Relaxed crystal structures

HoZrSb (I4/mmm), relaxed in r2SCAN:
{"group": "I4/mmm", "cell": {"a": 4.263, "c": 16.531}, "sites": [["Ho", "4e", 0, 0, 0.3241], ["Zr", "4c", 0, 0.5, 0], ["Sb", "4e", 0, 0, 0.1342]]}

Ho2TcIn (Fm-3m), relaxed in r2SCAN:
{"group": "Fm-3m", "cell": {"a": 7.116}, "sites": [["Ho", "8c", 0.25, 0.25, 0.25], ["Tc", "4a", 0, 0, 0], ["In", "4b", 0.5, 0.5, 0.5]]}

Ho2TcAl (Fm-3m), relaxed in r2SCAN:
{"group": "Fm-3m", "cell": {"a": 6.978}, "sites": [["Ho", "8c", 0.25, 0.25, 0.25], ["Tc", "4a", 0, 0, 0], ["Al", "4b", 0.5, 0.5, 0.5]]}

Ho3InAs4 (Pm-3m), relaxed in r2SCAN:
{"group": "Pm-3m", "cell": {"a": 5.779}, "sites": [["In", "1a", 0, 0, 0], ["Ho", "3c", 0, 0.5, 0.5], ["As", "1b", 0.5, 0.5, 0.5], ["As", "3d", 0.5, 0, 0]]}

Ho3ScAs4 (Pm-3m), relaxed in r2SCAN:
{"group": "Pm-3m", "cell": {"a": 5.712}, "sites": [["Sc", "1a", 0, 0, 0], ["Ho", "3c", 0, 0.5, 0.5], ["As", "1b", 0.5, 0.5, 0.5], ["As", "3d", 0.5, 0, 0]]}

Ho2ThMgAs4 (P4/mmm), relaxed in PBEsol:
{"group": "P4/mmm", "cell": {"a": 5.764, "c": 5.805}, "sites": [["Mg", "1a", 0, 0, 0], ["Th", "1c", 0.5, 0.5, 0], ["Ho", "2e", 0, 0.5, 0.5], ["As", "1b", 0, 0, 0.5], ["As", "1d", 0.5, 0.5, 0.5], ["As", "2f", 0, 0.5, 0]]}

Ho2MgZrAs4 (P4/mmm), relaxed in r2SCAN:
{"group": "P4/mmm", "cell": {"a": 5.639, "c": 5.629}, "sites": [["Mg", "1a", 0, 0, 0], ["Zr", "1c", 0.5, 0.5, 0], ["Ho", "2e", 0, 0.5, 0.5], ["As", "1b", 0, 0, 0.5], ["As", "1d", 0.5, 0.5, 0.5], ["As", "2f", 0, 0.5, 0]]}
